Relaxed structures: Cmc21 K2Se3(010) on Fm-3m LiBr(100)

1 cell of K2Se3(010) on 4 of LiBr(100), with [100] along [011]; the film is strained by +1.6% and +0.9% in the plane and −0.7% along its normal. The learned potential PET-MAD placed the film on the substrate, for up to three pairs of terminations. DFT then relaxed up to 6 Å on each side of the interface, with the rest of the substrate held and the rest of the film rigid, and the same atoms of each slab alone.

The interface (28 Br, 20 K, 28 Li and 30 Se atoms), relaxed in r2SCAN+rVV10:
106
Lattice="7.6956 0 0 0 7.6956 0 0 0 56" pbc="T T F"
Br 1.925 1.92 6.548
Br 5.773 1.92 6.548
Br 1.925 5.768 6.548
Br 5.773 5.768 6.548
Li 0.002 0.001 6.783
Li 3.85 0.001 6.783
Li 0.002 3.849 6.783
Li 3.85 3.849 6.783
Li 1.936 1.931 9.262
Li 5.784 1.931 9.262
Br 0.002 3.845 9.346
Br 3.849 3.845 9.346
Li 1.936 5.779 9.262
Li 5.784 5.779 9.262
Br 0.002 7.692 9.346
Br 3.849 7.692 9.346
Li 0 0 12.029
Li 3.848 0 12.029
Br 1.924 1.924 12.029
Br 5.772 1.924 12.029
Li 0 3.848 12.029
Li 3.848 3.848 12.029
Br 1.924 5.772 12.029
Br 5.772 5.772 12.029
Br 0 0 14.749
Br 3.848 0 14.749
Li 1.924 1.924 14.749
Li 5.772 1.924 14.749
Br 0 3.848 14.749
Br 3.848 3.848 14.749
Li 1.924 5.772 14.749
Li 5.772 5.772 14.749
Li 0 0 17.47
Li 3.848 0 17.47
Br 1.924 1.924 17.47
Br 5.772 1.924 17.47
Li 0 3.848 17.47
Li 3.848 3.848 17.47
Br 1.924 5.772 17.47
Br 5.772 5.772 17.47
Li 5.774 1.996 20.108
Br 3.867 0.009 20.166
Br 7.68 0.009 20.165
Li 1.925 2.009 20.188
Br 3.852 3.832 20.197
Br 7.694 3.832 20.198
Li 5.772 5.663 20.183
Li 1.926 5.7 20.275
Li 3.876 0.027 22.636
Li 7.649 -0.001 22.635
Br 1.927 2.026 22.91
Br 5.772 5.587 22.887
Br 1.925 5.97 23.114
Br 5.776 1.59 23.488
Li 0.073 3.9 23.611
Li 3.757 3.914 23.612
K 5.763 6.596 25.836
K 1.912 0.985 25.876
Se 0.038 3.872 26.281
Se 3.795 3.872 26.281
Se 1.917 5.218 26.88
Se 5.763 1.467 27.801
Se 3.895 0.064 28.341
Se 7.63 0.064 28.343
K 5.765 4.812 28.889
K 1.917 2.734 29.069
K 1.916 6.548 30.781
K 5.759 1.018 30.96
Se 3.886 3.897 31.585
Se 7.646 3.893 31.578
Se 5.764 5.281 32.115
Se 1.913 1.435 32.908
Se 0.042 0.045 33.44
Se 3.797 0.048 33.44
K 1.911 4.867 34.062
K 5.763 2.697 34.24
K 5.763 6.548 35.928
K 1.911 1.018 36.107
Se 0.039 3.897 36.731
Se 3.799 3.893 36.724
Se 1.916 5.281 37.261
Se 5.761 1.435 38.054
Se 3.889 0.045 38.586
Se 7.645 0.048 38.586
K 5.759 4.867 39.209
K 1.915 2.697 39.387
K 1.916 6.548 41.074
K 5.759 1.018 41.253
Se 3.886 3.897 41.877
Se 7.646 3.893 41.87
Se 5.764 5.281 42.408
Se 1.913 1.435 43.2
Se 0.042 0.045 43.733
Se 3.797 0.048 43.733
K 1.911 4.867 44.355
K 5.763 2.697 44.533
K 5.758 6.579 46.184
K 1.916 0.961 46.363
Se 0.022 3.892 47.071
Se 3.8 3.888 47.062
Se 1.914 5.284 47.579
Se 5.763 1.398 48.4
Se 3.874 0.026 48.906
Se 7.647 0.017 48.907
K 5.755 5.086 49.43
K 1.91 2.528 49.479

The strained slab of Cmc21 K2Se3(010) alone (20 K and 30 Se atoms), relaxed in r2SCAN+rVV10:
50
Lattice="7.6956 0 0 0 7.6956 0 0 0 38.4" pbc="T T F"
K 1.912 1.208 7.441
K 5.761 6.384 7.397
Se 0.035 3.853 7.95
Se 3.794 3.851 7.952
Se 1.915 5.258 8.416
Se 5.763 1.453 9.315
Se 3.888 0.026 9.812
Se 7.637 0.025 9.813
K 5.765 4.794 10.479
K 1.917 2.737 10.64
K 1.918 6.537 12.324
K 5.761 1.008 12.503
Se 3.889 3.886 13.127
Se 7.649 3.882 13.12
Se 5.766 5.27 13.658
Se 1.916 1.425 14.45
Se 0.044 0.034 14.983
Se 3.8 0.037 14.983
K 1.913 4.856 15.605
K 5.766 2.687 15.783
K 5.766 6.537 17.471
K 1.914 1.008 17.65
Se 0.041 3.886 18.274
Se 3.801 3.882 18.267
Se 1.919 5.27 18.804
Se 5.764 1.425 19.597
Se 3.892 0.034 20.129
Se 7.648 0.037 20.129
K 5.761 4.856 20.752
K 1.918 2.687 20.93
K 1.918 6.537 22.617
K 5.761 1.008 22.796
Se 3.889 3.886 23.42
Se 7.649 3.882 23.413
Se 5.766 5.27 23.951
Se 1.916 1.425 24.743
Se 0.044 0.034 25.275
Se 3.8 0.037 25.276
K 1.913 4.856 25.898
K 5.766 2.687 26.076
K 5.76 6.568 27.727
K 1.918 0.951 27.906
Se 0.025 3.881 28.614
Se 3.803 3.877 28.605
Se 1.916 5.274 29.122
Se 5.766 1.387 29.943
Se 3.876 0.016 30.449
Se 7.65 0.007 30.45
K 1.912 2.518 31.022
K 5.758 5.075 30.973

The interface (28 Br, 20 K, 28 Li and 30 Se atoms), relaxed in r2SCAN+rVV10:
106
Lattice="7.6956 0 0 0 7.6956 0 0 0 57.6" pbc="T T F"
Br 1.925 1.92 6.908
Br 5.773 1.92 6.908
Br 1.925 5.768 6.908
Br 5.773 5.768 6.908
Li 0.002 0.001 7.143
Li 3.85 0.001 7.143
Li 0.002 3.849 7.143
Li 3.85 3.849 7.143
Li 1.936 1.931 9.622
Li 5.784 1.931 9.622
Li 1.936 5.779 9.622
Li 5.784 5.779 9.622
Br 0.002 3.845 9.705
Br 3.849 3.845 9.705
Br 0.002 7.692 9.705
Br 3.849 7.692 9.705
Li 0 0 12.388
Li 3.848 0 12.388
Br 1.924 1.924 12.388
Br 5.772 1.924 12.388
Li 0 3.848 12.388
Li 3.848 3.848 12.388
Br 1.924 5.772 12.388
Br 5.772 5.772 12.388
Br 0 0 15.109
Br 3.848 0 15.109
Li 1.924 1.924 15.109
Li 5.772 1.924 15.109
Br 0 3.848 15.109
Br 3.848 3.848 15.109
Li 1.924 5.772 15.109
Li 5.772 5.772 15.109
Li 0 0 17.83
Li 3.848 0 17.83
Br 1.924 1.924 17.83
Br 5.772 1.924 17.83
Li 0 3.848 17.83
Li 3.848 3.848 17.83
Br 1.924 5.772 17.83
Br 5.772 5.772 17.83
Li 1.94 5.716 20.49
Br 0.025 7.662 20.488
Br 3.816 7.678 20.479
Li 5.762 1.943 20.555
Li 1.956 1.978 20.598
Br 0.005 3.874 20.608
Br 3.847 3.861 20.582
Li 5.734 5.752 20.594
Li 3.774 0.008 22.995
Li 0.072 7.684 22.984
Br 5.846 1.794 23.215
Br 1.982 1.891 23.271
Li 0.004 3.73 23.29
Br 5.619 5.907 23.31
Br 1.82 5.822 23.642
Li 3.999 3.664 23.725
Se 6.887 4.232 25.837
Se 4.676 3.419 26.346
K 6.299 0.387 26.574
Se 0.763 2.806 26.833
K 2.402 5.69 26.956
K 2.85 2.011 28.937
K 6.522 4.228 29.022
Se 4.632 6.994 29.451
Se 0.71 7.062 29.491
Se 6.495 0.715 29.963
Se 2.68 4.621 30.927
Se 0.81 3.22 31.45
Se 4.566 3.223 31.45
K 2.679 0.346 32.072
K 6.532 5.872 32.25
K 6.532 2.027 33.937
K 2.68 4.193 34.117
Se 0.807 7.072 34.741
Se 4.567 7.068 34.734
Se 2.685 0.76 35.271
Se 6.53 4.61 36.064
Se 0.718 3.223 36.596
Se 4.658 3.22 36.596
K 6.527 0.346 37.219
K 2.684 5.872 37.397
K 2.684 2.027 39.084
K 6.527 4.193 39.263
Se 0.719 7.068 39.88
Se 4.655 7.072 39.887
Se 6.532 0.76 40.417
Se 2.682 4.61 41.21
Se 0.81 3.22 41.742
Se 4.566 3.223 41.743
K 2.679 0.346 42.365
K 6.532 5.872 42.543
K 6.532 2.027 44.23
K 2.68 4.193 44.409
Se 0.807 7.072 45.033
Se 4.567 7.068 45.027
Se 2.685 0.76 45.564
Se 6.531 4.594 46.415
Se 0.716 3.214 46.966
Se 4.646 3.216 46.964
K 6.532 0.329 47.496
K 2.688 5.857 47.547
K 2.671 1.76 49.234
K 6.525 4.318 49.681
Se 0.777 6.955 50.056
Se 4.591 6.986 50.079
Se 6.545 0.459 50.732

The strained slab of Cmc21 K2Se3(010) alone (20 K and 30 Se atoms), relaxed in r2SCAN+rVV10:
50
Lattice="7.6956 0 0 0 7.6956 0 0 0 38.4" pbc="T T F"
Se 6.538 4.223 6.66
Se 4.59 3.112 7.447
Se 0.779 3.099 7.453
K 6.527 0.476 7.731
K 2.678 5.611 8.159
K 2.688 2 9.863
K 6.534 4.191 9.903
Se 0.708 7.038 10.494
Se 4.66 7.038 10.495
Se 6.532 0.739 11.008
Se 2.687 4.604 11.891
Se 0.809 3.205 12.409
Se 4.566 3.208 12.409
K 2.679 0.331 13.031
K 6.531 5.857 13.21
K 6.532 2.012 14.897
K 2.679 4.178 15.076
Se 0.807 7.057 15.7
Se 4.567 7.053 15.693
Se 2.684 0.745 16.23
Se 6.529 4.595 17.023
Se 0.718 3.208 17.555
Se 4.657 3.205 17.555
K 6.527 0.331 18.178
K 2.683 5.857 18.356
K 2.684 2.012 20.043
K 6.527 4.178 20.222
Se 0.719 7.053 20.84
Se 4.654 7.057 20.846
Se 6.532 0.745 21.377
Se 2.681 4.595 22.169
Se 0.809 3.205 22.702
Se 4.566 3.208 22.702
K 2.679 0.331 23.324
K 6.531 5.857 23.502
K 6.532 2.012 25.189
K 2.679 4.178 25.369
Se 0.807 7.057 25.993
Se 4.567 7.053 25.986
Se 2.684 0.745 26.523
Se 6.53 4.579 27.375
Se 0.716 3.199 27.925
Se 4.645 3.201 27.924
K 6.532 0.314 28.455
K 2.688 5.842 28.506
K 2.671 1.745 30.194
K 6.524 4.303 30.64
Se 0.776 6.94 31.015
Se 4.59 6.971 31.038
Se 6.545 0.444 31.691
